Relaxed structures: La2Ru3Ni

In La2Ru3Ni, one La atom in 8 was replaced by Sr or Hf. All runs used one cell of 24 atoms, in which the atoms and the lattice relaxed.

La2Ru3Ni (R-3m), relaxed in r2SCAN+SOC:
{"group": "R-3m", "cell": {"a": 5.3, "c": 13.466}, "sites": [["La", "6c", 0, 0, 0.3781], ["Ni", "3a", 0, 0, 0], ["Ru", "9d", 0, 0.5, 0.5]]}

La2Ru3Ni (R-3m), relaxed in HSE06:
{"group": "R-3m", "cell": {"a": 5.236, "c": 13.712}, "sites": [["La", "6c", 0, 0, 0.3807], ["Ni", "3a", 0, 0, 0], ["Ru", "9d", 0, 0.5, 0.5]]}

Sr substituting for La in La2Ru3Ni (R-3m), 1 in 8, relaxed in r2SCAN:
{"group": "R3m", "cell": {"a": 10.582, "c": 13.533}, "sites": [["La", "3a", 0, 0, 0.3808], ["La", "9b", 0.0009, 0.5004, 0.3775], ["La", "9b", 0.167, 0.334, 0.955], ["Ni", "3a", 0, 0, 0.0003], ["Ni", "9b", 0.002, 0.501, 0.9994], ["Ru", "9b", 0.083, 0.1661, 0.1664], ["Ru", "9b", 0.1669, 0.0835, 0.8346], ["Ru", "18c", 0.0828, 0.416, 0.1659], ["Sr", "3a", 0, 0, 0.6251]]}

Sr substituting for La in La2Ru3Ni (R-3m), 1 in 8, relaxed in PBEsol:
{"group": "R3m", "cell": {"a": 10.507, "c": 13.314}, "sites": [["La", "3a", 0, 0, 0.3793], ["La", "9b", 0.0008, 0.5004, 0.3767], ["La", "9b", 0.1669, 0.3337, 0.9559], ["Ni", "3a", 0, 0, 0.0003], ["Ni", "9b", 0.0018, 0.5009, 0.9995], ["Ru", "9b", 0.0831, 0.1661, 0.1664], ["Ru", "9b", 0.1669, 0.0835, 0.8346], ["Ru", "18c", 0.0829, 0.4162, 0.1659], ["Sr", "3a", 0, 0, 0.6254]]}

Sr substituting for La in La2Ru3Ni (R-3m), 1 in 8, relaxed in r2SCAN+SOC:
{"group": "R3m", "cell": {"a": 10.579, "c": 13.545}, "sites": [["La", "3a", 0, 0, 0.3808], ["La", "9b", 0.0009, 0.5005, 0.3773], ["La", "9b", 0.167, 0.334, 0.9552], ["Ni", "3a", 0, 0, 0.0002], ["Ni", "9b", 0.002, 0.501, 0.9994], ["Ru", "9b", 0.083, 0.166, 0.1664], ["Ru", "9b", 0.1669, 0.0835, 0.8346], ["Ru", "18c", 0.0827, 0.4159, 0.1659], ["Sr", "3a", 0, 0, 0.6251]]}

Sr substituting for La in La2Ru3Ni (R-3m), 1 in 8, relaxed in HSE06:
{"group": "R3m", "cell": {"a": 10.453, "c": 13.793}, "sites": [["La", "3a", 0, 0, 0.3845], ["La", "9b", 0.0006, 0.5003, 0.3795], ["La", "9b", 0.1673, 0.3346, 0.9525], ["Ni", "3a", 0, 0, 0.9999], ["Ni", "9b", 0.0027, 0.5013, 0.9996], ["Ru", "9b", 0.083, 0.166, 0.1664], ["Ru", "9b", 0.1671, 0.0835, 0.8345], ["Ru", "18c", 0.0823, 0.4155, 0.1657], ["Sr", "3a", 0, 0, 0.6238]]}

Hf substituting for La in La2Ru3Ni (R-3m), 1 in 8, relaxed in r2SCAN:
{"group": "R3m", "cell": {"a": 10.602, "c": 13.216}, "sites": [["Hf", "3a", 0, 0, 0.6207], ["La", "3a", 0, 0, 0.3716], ["La", "9b", 0.001, 0.5005, 0.622], ["La", "9b", 0.1682, 0.3364, 0.7127], ["Ni", "3a", 0, 0, 0.9967], ["Ni", "9b", 0.1723, 0.3445, 0.3331], ["Ru", "9b", 0.0844, 0.1688, 0.1658], ["Ru", "9b", 0.1646, 0.0823, 0.8242], ["Ru", "18c", 0.0018, 0.2408, 0.5063]]}

Hf substituting for La in La2Ru3Ni (R-3m), 1 in 8, relaxed in PBEsol:
{"group": "R3m", "cell": {"a": 10.521, "c": 13.04}, "sites": [["Hf", "3a", 0, 0, 0.6214], ["La", "3a", 0, 0, 0.3712], ["La", "9b", 0.0005, 0.5003, 0.6227], ["La", "9b", 0.1686, 0.3371, 0.712], ["Ni", "3a", 0, 0, 0.9967], ["Ni", "9b", 0.1716, 0.3433, 0.3334], ["Ru", "9b", 0.0844, 0.1689, 0.1656], ["Ru", "9b", 0.1647, 0.0823, 0.8248], ["Ru", "18c", 0.0017, 0.2417, 0.5059]]}

Hf substituting for La in La2Ru3Ni (R-3m), 1 in 8, relaxed in r2SCAN+SOC:
{"group": "R3m", "cell": {"a": 10.595, "c": 13.235}, "sites": [["Hf", "3a", 0, 0, 0.6202], ["La", "3a", 0, 0, 0.372], ["La", "9b", 0.0012, 0.5006, 0.6222], ["La", "9b", 0.1681, 0.3361, 0.7125], ["Ni", "3a", 0, 0, 0.997], ["Ni", "9b", 0.1723, 0.3446, 0.333], ["Ru", "9b", 0.0845, 0.169, 0.1659], ["Ru", "9b", 0.1648, 0.0824, 0.8244], ["Ru", "18c", 0.0018, 0.2415, 0.5062]]}

Hf substituting for La in La2Ru3Ni (R-3m), 1 in 8, relaxed in HSE06:
{"group": "R3m", "cell": {"a": 10.485, "c": 13.429}, "sites": [["Hf", "3a", 0, 0, 0.6179], ["La", "3a", 0, 0, 0.3731], ["La", "9b", 0.002, 0.501, 0.6193], ["La", "9b", 0.1673, 0.3346, 0.7147], ["Ni", "3a", 0, 0, 0.9971], ["Ni", "9b", 0.1711, 0.3421, 0.3336], ["Ru", "9b", 0.0839, 0.1679, 0.1661], ["Ru", "9b", 0.1649, 0.0825, 0.8249], ["Ru", "18c", 0.0012, 0.2394, 0.506]]}
